Relaxed surfaces of Zr3PbC2 (P63/mmc)

Miller indices refer to the conventional cell with roughly a = 3.4 Å, c = 20.2 Å. A slab's termination, or an adsorbate's site, needn't be the most stable one. Unless it was free, the lattice is the bulk crystal's, which may come from another functional.

A (10-12) slab (16 C, 8 Pb and 24 Zr atoms), relaxed in r2SCAN:
48
Lattice="3.391 0 0 0 21.0588 0 0 0 28.6411" pbc="T T F"
Zr 1.696 6.772 7.708
Pb 1.696 3.889 8.196
C 0 7.606 8.764
Zr 0 1.406 9.185
C 1.696 0.091 9.683
Zr 1.696 8.586 10.2
Zr 0 19.538 10.33
Zr 0 5.92 10.388
C 1.696 17.921 10.679
Pb 1.696 13.735 11.17
Zr 0 16.538 11.206
C 0 9.747 11.323
Pb 0 3.198 11.629
C 1.696 6.829 11.633
Zr 1.696 0.618 11.947
Zr 1.696 10.716 12.414
C 0 20.257 12.478
Zr 0 7.962 12.931
Zr 1.696 18.643 12.979
Zr 1.696 5.257 13.294
C 0 17.01 13.403
Pb 0 12.958 13.979
Zr 1.696 15.619 13.952
C 1.696 9.173 14.144
C 0 6.152 14.497
Pb 1.696 2.368 14.662
Zr 0 20.765 14.689
C 1.696 19.374 15.238
Zr 0 10.069 15.347
Zr 1.696 7.364 15.71
Zr 0 17.741 15.662
Zr 0 4.609 16.227
C 1.696 16.127 16.163
Zr 0 14.707 16.694
C 0 8.496 17.008
Pb 1.696 12.128 17.012
C 1.696 5.578 17.318
Zr 1.696 19.846 17.435
Pb 0 1.59 17.471
C 0 18.463 17.962
Zr 1.696 9.406 18.253
Zr 1.696 16.847 18.311
Zr 0 6.739 18.441
C 0 15.234 18.958
Zr 1.696 13.92 19.456
C 1.696 7.72 19.877
Pb 0 11.436 20.445
Zr 0 8.553 20.933

A (0001) slab (4 C, 2 Pb and 6 Zr atoms), relaxed in r2SCAN with the first 5 atoms held:
12
Lattice="3.391 0 0 -1.6955 2.9367 0 0 0 32.7137" pbc="T T F"
Zr 0 0 12.556
C 0 1.958 13.958
Zr 1.696 0.979 15.102
Pb 0 0 17.612
Zr 1.696 0.979 20.121
Pb 0 0 7.285
Zr 0 1.958 9.996
C 1.696 0.979 11.15
C 0 1.958 21.26
Zr 0 0 22.658
C 1.696 0.979 24.097
Zr 0 1.958 25.198

A (10-10) slab (16 C, 8 Pb and 24 Zr atoms), relaxed in r2SCAN with the first 24 atoms held:
48
Lattice="3.391 0 0 0 20.2231 0 0 0 29.6835" pbc="T T F"
C 1.696 1.403 12.394
C 1.696 8.709 12.394
Zr 1.696 12.658 12.394
Zr 1.696 17.677 12.394
Zr 0 0 13.373
Pb 0 5.056 13.373
Zr 0 10.112 13.373
Pb 0 15.167 13.373
Zr 1.696 2.546 14.352
Zr 1.696 7.565 14.352
C 1.696 11.514 14.352
C 1.696 18.821 14.352
C 0 1.403 15.331
C 0 8.709 15.331
Zr 0 12.658 15.331
Zr 0 17.677 15.331
Zr 1.696 0 16.31
Pb 1.696 5.056 16.31
Zr 1.696 10.112 16.31
Pb 1.696 15.167 16.31
Zr 0 2.546 17.289
Zr 0 7.565 17.289
C 0 11.514 17.289
C 0 18.821 17.289
Pb 0 5.056 7.382
Zr 1.696 2.551 8.644
Zr 1.696 7.56 8.644
C 0 1.387 9.455
C 0 8.725 9.455
Pb 1.696 5.056 10.356
Zr 1.696 0.049 10.581
Zr 1.696 10.062 10.581
C 0 11.512 11.445
C 0 18.823 11.445
Zr 0 2.593 11.462
Zr 0 7.519 11.462
C 1.696 1.4 18.238
C 1.696 8.711 18.238
Zr 1.696 12.704 18.222
Zr 1.696 17.631 18.222
Zr 0 10.161 19.102
Zr 0 20.174 19.102
Pb 0 15.167 19.328
C 1.696 11.498 20.228
C 1.696 18.837 20.228
Zr 0 12.663 21.04
Zr 0 17.672 21.04
Pb 1.696 15.167 22.301

A (1 0 -1 14) slab (32 C, 16 Pb and 48 Zr atoms), relaxed in r2SCAN with the first 52 atoms held:
96
Lattice="3.391 0 0 0 45.8183 0 0 0 29.1666" pbc="T T F"
Zr 0 16.586 11.821
Zr 1.696 22.102 11.945
Zr 0 45.011 11.945
Zr 0 27.618 12.07
C 0 1.569 12.34
C 1.696 17.969 12.415
Zr 0 3.83 12.502
Pb 1.696 9.33 12.593
Pb 0 32.239 12.593
Zr 1.696 37.738 12.685
C 0 23.599 12.772
C 1.696 40 12.847
Zr 1.696 13.951 13.117
Zr 0 19.467 13.241
Zr 1.696 42.376 13.241
Zr 1.696 24.982 13.366
C 1.696 44.752 13.636
C 0 15.334 13.711
Zr 1.696 1.195 13.798
Pb 0 6.695 13.889
Pb 1.696 29.604 13.889
Zr 0 35.103 13.981
C 1.696 20.964 14.068
C 0 37.365 14.143
Zr 0 11.316 14.413
Zr 1.696 16.832 14.538
Zr 0 39.741 14.538
Zr 0 22.347 14.662
C 0 42.116 14.932
C 1.696 12.699 15.007
Zr 0 44.378 15.094
Pb 1.696 4.059 15.186
Pb 0 26.969 15.186
Zr 1.696 32.468 15.277
C 0 18.329 15.364
C 1.696 34.73 15.439
Zr 1.696 8.681 15.709
Zr 0 14.196 15.834
Zr 1.696 37.105 15.834
Zr 1.696 19.712 15.958
C 1.696 39.481 16.228
C 0 10.064 16.303
Zr 1.696 41.743 16.39
Pb 0 1.424 16.482
Pb 1.696 24.333 16.482
Zr 0 29.833 16.573
C 1.696 15.694 16.66
C 0 32.095 16.736
Zr 0 6.045 17.005
Zr 1.696 11.561 17.13
Zr 0 34.47 17.13
Zr 0 17.077 17.254
Zr 1.696 2.132 7.584
Zr 0 45.567 8.788
C 0 2.002 8.943
Zr 0 21.908 9.274
Zr 0 4.362 9.446
C 0 6.437 9.788
C 1.696 23.233 9.841
Zr 1.696 42.977 10.113
C 1.696 45.184 10.249
Zr 1.696 19.233 10.537
Zr 1.696 1.758 10.665
Zr 0 24.676 10.752
C 1.696 4.17 11.03
Zr 1.696 6.589 10.987
C 0 20.595 11.088
Zr 0 40.363 11.411
C 1.696 26.305 11.452
C 0 42.606 11.533
C 0 36.877 17.506
C 1.696 7.457 17.623
Zr 0 39.131 17.681
C 1.696 29.835 17.8
C 0 13.063 17.956
Pb 1.696 44.654 18.018
Pb 0 21.768 18.057
Zr 1.696 3.592 18.252
Zr 1.696 31.867 18.341
Zr 0 8.959 18.393
Zr 1.696 14.454 18.554
C 1.696 34.25 18.86
C 0 4.815 18.989
Zr 1.696 36.533 18.973
C 1.696 10.442 19.241
Pb 1.696 19.042 19.268
Pb 0 42.009 19.283
Zr 1.696 6.417 19.629
Zr 0 11.856 19.826
Zr 0 34.02 20.235
C 0 7.902 20.543
Pb 1.696 39.311 20.637
Pb 0 16.288 20.685
Zr 1.696 9.229 21.081
Pb 0 36.6 21.852
Pb 1.696 13.519 21.999

A (20-23) slab (32 C, 16 Pb and 48 Zr atoms), relaxed in r2SCAN with the first 55 atoms held:
96
Lattice="3.391 0 0 1.6955 41.3947 0 0 0 30.0086" pbc="T T F"
Pb 3.391 24.7 11.804
Zr 3.391 6.559 11.86
Zr 3.391 16.855 12.099
Zr 1.696 22.039 12.226
Zr 1.696 40.145 12.163
Pb 1.696 14.195 12.521
Zr 1.696 32.336 12.466
C 3.391 10.417 12.7
C 3.391 38.566 12.821
C 3.391 20.714 12.94
Zr 3.391 29.64 12.88
C 1.696 7.468 13.06
Pb 3.391 3.69 13.239
Zr 1.696 26.943 13.295
Zr 1.696 37.24 13.534
Zr 1.696 19.135 13.598
Zr 1.696 1.03 13.661
Zr 1.696 11.326 13.9
Pb 3.391 34.58 13.956
C 1.696 30.802 14.135
Zr 3.391 8.63 14.315
C 3.391 17.556 14.255
C 1.696 41.098 14.374
C 3.391 27.853 14.495
Zr 1.696 5.934 14.729
Pb 1.696 24.075 14.674
Zr 1.696 16.23 14.969
Zr 3.391 39.52 15.032
Zr 3.391 21.414 15.096
Zr 3.391 31.711 15.335
Pb 3.391 13.57 15.391
C 1.696 9.792 15.57
Zr 1.696 29.015 15.75
C 1.696 37.941 15.69
C 1.696 20.089 15.809
C 3.391 6.843 15.929
Pb 1.696 3.065 16.108
Zr 3.391 26.318 16.164
Zr 3.391 36.615 16.403
Zr 3.391 0.405 16.531
Zr 3.391 18.51 16.467
Zr 3.391 10.701 16.77
Pb 1.696 33.955 16.826
C 3.391 30.177 17.005
C 1.696 16.931 17.125
Zr 1.696 8.005 17.184
C 3.391 40.473 17.244
C 1.696 27.228 17.364
Pb 3.391 23.45 17.543
Zr 3.391 5.309 17.599
Zr 3.391 15.605 17.838
Zr 1.696 38.895 17.902
Zr 1.696 20.789 17.965
Zr 1.696 31.086 18.204
Pb 1.696 12.945 18.26
Pb 3.391 4.986 7.389
Zr 1.695 28.158 7.819
Zr 1.696 2.274 8.094
Pb 1.697 25.225 8.489
C 3.391 0.967 8.634
C 3.391 29.113 8.777
Zr 1.696 7.178 9.133
Zr 3.391 40.806 9.445
Zr 3.391 22.628 9.485
C 1.696 21.327 10.024
C 1.696 39.218 9.973
C 3.391 8.143 10.17
Zr 1.696 30.191 10.177
Pb 1.695 4.355 10.299
Zr 3.391 27.479 10.447
Zr 3.391 37.896 10.658
Zr 3.391 1.693 10.856
Zr 3.391 19.757 10.868
Pb 1.697 35.153 10.959
C 3.391 31.369 11.314
C 1.695 18.182 11.404
C 1.695 0.314 11.512
Zr 1.696 9.215 11.57
C 1.696 28.473 11.638
C 3.391 9.165 18.424
Zr 3.391 28.412 18.467
C 3.391 37.329 18.649
C 3.391 19.462 18.66
C 1.696 6.225 18.764
Zr 1.696 35.992 19.147
Zr 1.696 17.887 19.196
Zr 1.695 10.157 19.615
Zr 3.391 7.451 19.892
C 1.696 29.49 19.879
C 3.391 16.316 20.04
Pb 3.391 33.376 20.129
Zr 1.696 15.016 20.58
Zr 3.391 30.438 20.84
C 1.696 8.519 21.286
Pb 3.391 12.414 21.567
Zr 3.391 9.478 22.244

A (10-11) slab (16 C, 8 Pb and 24 Zr atoms), relaxed in r2SCAN with the first 26 atoms held:
48
Lattice="3.391 0 0 1.6955 20.4353 0 0 0 29.6548" pbc="T T F"
C 1.696 0.685 11.819
Pb 1.696 14.588 11.859
C 3.391 10.832 12.303
Zr 1.696 19.591 12.586
C 1.696 7.915 12.869
Pb 3.391 4.159 13.312
Zr 1.696 11.823 13.436
C 3.391 18.063 13.353
Zr 1.696 1.535 13.921
Zr 3.391 9.163 14.039
Zr 1.696 16.79 14.157
Zr 1.696 6.502 14.642
C 3.391 0.263 14.725
Pb 3.391 14.166 14.766
C 1.696 10.41 15.209
Zr 3.391 19.169 15.492
C 3.391 7.493 15.775
Pb 1.696 3.737 16.219
Zr 3.391 11.401 16.342
C 1.696 17.641 16.259
Zr 3.391 1.113 16.827
Zr 1.696 8.741 16.945
Zr 3.391 16.368 17.064
Zr 3.391 6.08 17.548
C 3.391 20.276 17.631
Pb 1.696 13.744 17.672
Pb 3.391 5.036 7.378
Zr 1.695 2.382 8.268
C 3.391 1.118 8.905
Zr 1.695 7.325 8.988
Zr 3.391 20.063 9.825
C 3.391 8.353 9.961
Pb 1.696 4.602 10.328
C 1.696 18.517 10.466
Zr 3.392 2.003 11.07
Zr 3.391 17.252 11.248
Zr 1.696 9.534 11.265
Zr 3.39 6.878 11.771
C 3.391 9.985 18.1
Zr 1.695 18.741 18.265
C 1.696 7.076 18.646
Zr 1.696 11.058 19.219
C 3.391 17.234 19.209
Zr 3.391 8.378 19.685
Zr 1.695 15.972 19.837
C 1.695 9.54 21
Pb 3.391 13.446 21.004
Zr 3.391 10.563 21.89

A (10-13) slab (16 C, 8 Pb and 24 Zr atoms), relaxed in r2SCAN with the first 23 atoms held:
48
Lattice="3.391 0 0 1.6955 22.0589 0 0 0 28.7006" pbc="T T F"
C 3.391 8.992 11.769
C 1.696 16.863 11.995
Pb 1.696 12.732 12.331
Zr 3.391 15.424 12.436
Zr 1.696 4.199 12.885
Zr 3.391 6.924 13.004
Zr 1.696 9.65 13.124
Zr 1.696 20.484 13.572
Pb 1.696 1.116 13.677
C 3.391 19.044 14.013
C 3.391 4.857 14.239
Zr 1.696 17.367 14.35
C 1.696 7.819 14.462
C 3.391 15.691 14.688
Pb 3.391 11.559 15.023
Zr 1.696 14.251 15.128
Zr 3.391 3.026 15.577
Zr 1.696 5.751 15.696
Zr 3.391 8.477 15.816
Zr 3.391 19.311 16.265
Pb 1.696 22.002 16.37
C 1.696 17.871 16.705
C 1.696 3.684 16.931
Zr 1.696 6.497 7.739
Pb 1.696 3.479 7.807
Zr 3.391 0.717 8.327
C 3.391 21.385 8.619
C 3.391 7.238 8.867
Zr 1.696 19.74 9.136
C 3.391 18.03 9.371
Zr 1.696 16.66 9.787
Zr 3.391 5.319 10.191
Zr 1.696 8.028 10.459
Pb 3.391 2.352 10.888
Zr 3.391 21.695 10.949
C 1.696 20.214 11.334
C 1.696 6.042 11.558
Zr 3.391 18.552 11.713
Zr 3.391 16.234 16.906
C 3.391 6.63 17.134
C 1.696 14.534 17.428
Zr 3.391 13.167 17.697
Pb 1.696 10.41 18.049
Zr 3.391 4.623 18.23
Zr 1.696 7.319 18.517
C 1.696 5.37 19.82
Pb 3.391 9.135 20.766
Zr 3.391 6.077 20.957

A (1 0 -1 15) slab (36 C, 18 Pb and 54 Zr atoms), relaxed in r2SCAN with the first 64 atoms held:
108
Lattice="3.391 0 0 1.6955 48.4708 0 0 0 30.2814" pbc="T T F"
C 1.696 47.427 11.807
Zr 1.696 26.001 12.06
C 1.696 4.575 12.314
Pb 1.696 13.216 12.367
Zr 1.696 43.391 12.401
C 1.696 28.365 12.518
Zr 3.391 18.711 12.605
Zr 1.696 0.431 12.673
Zr 1.696 30.622 12.741
C 3.391 20.967 12.828
Zr 3.391 5.941 12.945
Pb 3.391 36.117 12.979
C 3.391 44.758 13.032
Zr 3.391 23.332 13.286
C 3.391 1.906 13.539
Pb 3.391 10.547 13.592
Zr 3.391 40.722 13.626
C 3.391 25.696 13.743
Zr 1.696 16.042 13.831
Zr 1.696 46.233 13.898
Zr 3.391 27.953 13.966
C 1.696 18.299 14.053
Zr 1.696 3.273 14.17
Pb 1.696 33.448 14.205
C 1.696 42.089 14.257
Zr 1.696 20.663 14.511
Pb 1.696 7.878 14.817
C 3.391 47.708 14.765
Zr 1.696 38.053 14.852
C 1.696 23.027 14.969
Zr 3.391 13.373 15.056
Zr 3.391 43.564 15.124
Zr 1.696 25.284 15.191
C 3.391 15.63 15.278
Zr 3.391 0.604 15.396
Pb 3.391 30.779 15.43
C 3.391 39.42 15.483
Zr 3.391 17.994 15.736
Pb 3.391 5.209 16.042
C 1.696 45.039 15.99
Zr 3.391 35.385 16.077
C 3.391 20.359 16.194
Zr 1.696 10.704 16.281
Zr 1.696 40.895 16.349
Zr 3.391 22.615 16.417
C 1.696 12.961 16.504
Zr 3.391 46.406 16.621
Pb 1.696 28.11 16.655
C 1.696 36.751 16.708
Zr 1.696 15.325 16.961
C 3.391 42.37 17.215
Pb 1.696 2.54 17.268
Zr 1.696 32.716 17.302
C 1.696 17.69 17.419
Zr 3.391 8.035 17.506
Zr 1.696 19.946 17.642
Zr 3.391 38.226 17.574
C 3.391 10.292 17.729
Zr 1.696 43.737 17.846
Pb 3.391 25.441 17.88
C 3.391 34.083 17.933
Zr 3.391 12.656 18.187
C 1.696 39.701 18.44
Pb 1.696 48.342 18.493
Zr 3.391 5.61 7.563
C 1.696 6.903 8.167
Zr 1.696 2.923 8.732
Zr 1.696 26.444 9.002
Zr 3.391 8.323 9.131
C 3.391 4.26 9.339
C 1.696 9.879 9.858
Zr 3.391 0.249 9.963
Zr 3.391 24.015 10.147
Zr 1.696 5.737 10.264
C 3.391 26.27 10.36
C 1.696 1.601 10.545
Zr 3.391 11.097 10.6
Zr 3.391 28.622 10.927
C 3.391 7.208 11.081
Zr 3.391 46.069 11.198
Zr 1.696 21.362 11.399
Zr 3.391 3.098 11.452
C 3.391 30.644 11.511
C 1.696 23.576 11.588
Zr 1.696 8.557 11.791
C 3.391 15.039 18.64
Zr 1.696 35.654 18.708
Zr 1.696 5.232 18.938
Zr 3.391 17.296 18.868
C 1.696 7.651 18.967
Zr 3.391 41.065 19.072
Zr 1.696 10.046 19.401
Pb 1.696 22.865 19.373
C 3.391 37.036 19.632
C 1.696 12.402 19.862
Pb 3.391 45.771 19.934
C 3.391 5.342 20.137
Zr 1.696 14.647 20.088
Zr 1.696 38.38 20.271
Zr 3.391 7.408 20.55
Pb 3.391 20.164 20.535
C 3.391 9.759 21.135
Zr 3.391 12.043 21.317
Pb 1.696 42.995 21.292
Pb 1.696 17.404 21.802
Pb 3.391 40.337 22.26
Zr 1.696 9.53 22.466
Pb 3.391 14.741 23.002

A (1 0 -1 13) slab (32 C, 16 Pb and 48 Zr atoms), relaxed in r2SCAN with the first 57 atoms held:
96
Lattice="3.391 0 0 1.6955 43.2026 0 0 0 30.1949" pbc="T T F"
C 1.696 18.325 11.947
Zr 1.696 42.746 12.041
C 3.391 23.963 12.135
C 3.391 1.93 12.364
Pb 1.696 9.695 12.385
Zr 3.391 4.195 12.458
Zr 3.391 19.847 12.729
Zr 1.696 25.364 12.688
Zr 1.696 14.33 12.77
Zr 3.391 35.499 12.999
Pb 1.696 29.999 13.072
C 3.391 37.764 13.093
C 3.391 15.73 13.322
Zr 3.391 40.151 13.416
C 1.696 21.368 13.51
C 3.391 42.537 13.739
Zr 1.696 1.6 13.833
Pb 3.391 7.1 13.76
Zr 3.391 11.735 14.144
Zr 1.696 17.252 14.103
Zr 3.391 22.769 14.062
Pb 3.391 27.404 14.447
Zr 1.696 32.903 14.373
C 1.696 35.169 14.468
C 1.696 13.135 14.697
Zr 1.696 37.555 14.791
C 3.391 18.773 14.884
Pb 1.696 4.505 15.134
C 1.696 39.942 15.114
Zr 1.696 42.208 15.208
Zr 1.696 20.174 15.437
Zr 1.696 9.14 15.519
Zr 3.391 14.657 15.478
Zr 3.391 30.308 15.748
Pb 1.696 24.809 15.822
C 3.391 32.574 15.842
C 3.391 10.54 16.071
Zr 3.391 34.96 16.165
C 1.696 16.178 16.259
Pb 3.391 1.91 16.509
C 3.391 37.347 16.488
Zr 3.391 39.612 16.582
Zr 3.391 17.579 16.812
Zr 3.391 6.544 16.894
Zr 1.696 12.062 16.853
Zr 1.696 27.713 17.123
Pb 3.391 22.213 17.196
C 1.696 29.979 17.217
C 1.696 7.945 17.446
Zr 1.696 32.365 17.54
C 3.391 13.583 17.634
C 1.696 34.752 17.863
Pb 3.391 42.517 17.884
Zr 1.696 37.017 17.957
Zr 3.391 9.466 18.227
Zr 1.696 14.984 18.186
Zr 1.696 3.949 18.268
Zr 1.696 2.352 7.594
Zr 0 0.007 8.871
C 3.391 2.262 8.958
Zr 3.391 4.634 9.388
C 3.391 6.72 9.668
Zr 1.696 19.559 10.071
Zr 3.391 40.657 10.271
C 3.391 42.87 10.342
C 3.391 20.9 10.589
Zr 1.696 2.072 10.685
Zr 1.696 6.909 10.86
C 1.696 4.492 10.977
Zr 3.391 16.945 11.407
Zr 1.696 22.373 11.46
Zr 1.696 38.085 11.645
C 1.696 40.328 11.701
C 3.391 27.747 18.347
C 3.391 5.379 18.843
Pb 1.696 19.698 18.842
Zr 3.391 29.794 18.83
C 1.696 10.99 19.002
C 3.391 32.186 19.279
Zr 3.391 34.465 19.33
Pb 1.696 39.988 19.499
Zr 3.391 1.534 19.581
Zr 1.696 6.902 19.563
Zr 3.391 12.4 19.563
Pb 3.391 17.012 20.135
C 1.696 2.778 20.284
C 3.391 8.412 20.372
Zr 1.696 31.993 20.66
Zr 3.391 4.397 20.878
Zr 1.696 9.842 20.915
Pb 3.391 37.3 20.889
Pb 1.696 14.299 21.634
C 1.696 5.903 21.743
Zr 3.391 7.246 22.243
Pb 1.696 34.641 22.194
Pb 3.391 11.584 23.023

A (20-21) slab (32 C, 16 Pb and 48 Zr atoms), relaxed in r2SCAN with the first 60 atoms held:
96
Lattice="3.391 0 0 1.6955 40.5528 0 0 0 30.6836" pbc="T T F"
Zr 3.391 37.659 11.831
C 3.391 11.2 11.873
Pb 1.696 25 11.893
C 1.696 1.044 12.117
Zr 1.696 30.042 12.26
C 3.391 18.488 12.402
C 1.696 8.332 12.646
Pb 1.696 35.085 12.626
Zr 3.391 22.426 12.688
Zr 1.696 12.27 12.932
Zr 1.696 40.127 12.992
Zr 3.391 27.432 13.052
Zr 1.696 17.276 13.296
C 3.391 31.37 13.337
Pb 3.391 4.617 13.358
C 1.696 21.214 13.582
Zr 3.391 9.66 13.724
C 3.391 38.658 13.867
Pb 3.391 14.702 14.09
C 1.696 28.502 14.111
Zr 1.696 2.043 14.153
Zr 1.696 32.44 14.397
Zr 1.696 7.049 14.516
Zr 3.391 19.745 14.456
C 1.696 10.988 14.802
Pb 3.391 24.787 14.822
Zr 1.696 37.446 14.76
C 3.391 0.832 15.046
Zr 3.391 29.83 15.189
C 1.696 18.275 15.331
C 3.391 8.119 15.575
Zr 1.696 22.213 15.617
Pb 3.391 34.872 15.555
Zr 3.391 12.058 15.861
Zr 3.391 39.915 15.921
Zr 1.696 27.219 15.981
Zr 3.391 17.063 16.225
Pb 1.696 4.405 16.287
C 1.696 31.158 16.266
C 3.391 21.002 16.511
Zr 1.696 9.447 16.653
C 1.696 38.445 16.796
Pb 1.696 14.49 17.019
C 3.391 28.289 17.04
Zr 3.391 1.831 17.082
Zr 3.391 32.228 17.326
Zr 3.391 6.837 17.445
Zr 1.696 19.532 17.385
C 3.391 10.775 17.731
Zr 3.391 37.233 17.689
Pb 1.696 24.575 17.751
C 1.696 0.619 17.975
Zr 1.696 29.617 18.118
C 3.391 18.062 18.26
C 1.696 7.906 18.504
Zr 3.391 22.001 18.546
Pb 1.696 34.66 18.484
Zr 1.696 11.845 18.79
Zr 1.696 39.702 18.85
Zr 3.391 27.007 18.91
Pb 3.391 5.05 7.379
Zr 1.695 2.463 8.459
Zr 1.696 7.456 8.819
Pb 3.391 25.204 8.887
C 3.391 1.247 9.183
C 3.391 8.555 9.713
Zr 1.696 22.628 9.916
Zr 3.391 40.379 10.213
Pb 1.696 4.837 10.348
Zr 1.695 27.605 10.263
C 3.391 21.395 10.62
Zr 1.696 9.817 10.931
C 1.695 38.878 10.962
C 3.391 28.762 11.117
Zr 3.391 2.3 11.273
Zr 3.392 7.215 11.629
Zr 1.696 19.975 11.659
Zr 1.696 16.805 19.104
C 3.391 30.941 19.18
C 1.696 20.787 19.411
Zr 3.391 9.269 19.454
C 3.391 38.258 19.806
C 1.695 28.078 19.934
Pb 3.391 14.253 20.031
Zr 3.391 19.278 20.167
Zr 1.695 32.09 20.218
Zr 1.696 37.009 20.497
C 1.696 10.517 20.692
Zr 3.391 29.45 20.873
C 1.696 17.86 21.192
Zr 3.391 11.624 21.578
Pb 3.391 34.59 21.842
Zr 3.391 16.637 21.913
C 1.696 30.707 22.103
Zr 3.391 31.784 22.923
Pb 1.696 14.047 22.997

A (10-16) slab (20 C, 10 Pb and 30 Zr atoms), relaxed in r2SCAN:
60
Lattice="3.391 0 0 0 26.8225 0 0 0 26.0708" pbc="T T F"
Pb 0 3.83 7.243
Zr 0 6.8 7.756
C 1.696 11.547 8.12
Zr 0 19.868 8.505
Zr 1.696 9.509 8.645
C 1.696 21.286 8.561
Zr 0 22.972 8.904
C 1.696 24.661 8.919
C 1.696 7.125 9.121
Zr 0 12.168 9.149
Zr 0 26.062 9.073
Pb 0 15.429 9.366
Pb 1.696 1.913 9.472
Zr 1.696 4.987 9.897
C 0 9.94 10.178
Zr 1.696 17.871 10.581
C 0 19.383 10.657
Zr 0 7.581 10.812
Zr 1.696 21.065 10.95
C 0 22.733 11.148
Zr 1.696 24.263 11.245
C 0 5.235 11.395
Pb 1.696 13.451 11.648
Zr 1.696 10.204 11.665
Pb 0 26.805 12.029
Zr 0 3.098 12.13
C 1.696 8.065 12.459
Zr 0 15.909 12.707
C 1.696 17.423 12.757
Zr 1.696 5.695 13.035
Zr 0 19.106 13.035
C 1.696 20.789 13.314
Zr 0 22.302 13.363
C 1.696 3.324 13.611
Zr 0 8.291 13.94
Pb 0 11.407 14.042
Zr 1.696 1.185 14.406
Pb 1.696 24.761 14.422
C 0 6.154 14.676
Zr 1.696 13.949 14.826
C 0 15.479 14.923
Zr 1.696 17.147 15.121
Zr 0 3.808 15.259
C 0 18.829 15.414
Zr 1.696 20.341 15.49
C 0 1.449 15.893
Zr 1.696 6.403 16.174
Pb 1.696 9.476 16.599
Pb 0 22.782 16.705
C 1.696 4.265 16.95
Zr 0 26.044 16.922
Zr 0 12.149 16.998
C 1.696 13.551 17.152
Zr 0 15.24 17.167
Zr 1.696 1.88 17.426
C 1.696 16.926 17.51
Zr 0 18.344 17.566
C 1.696 26.665 17.951
Zr 0 4.589 18.315
Pb 0 7.559 18.828
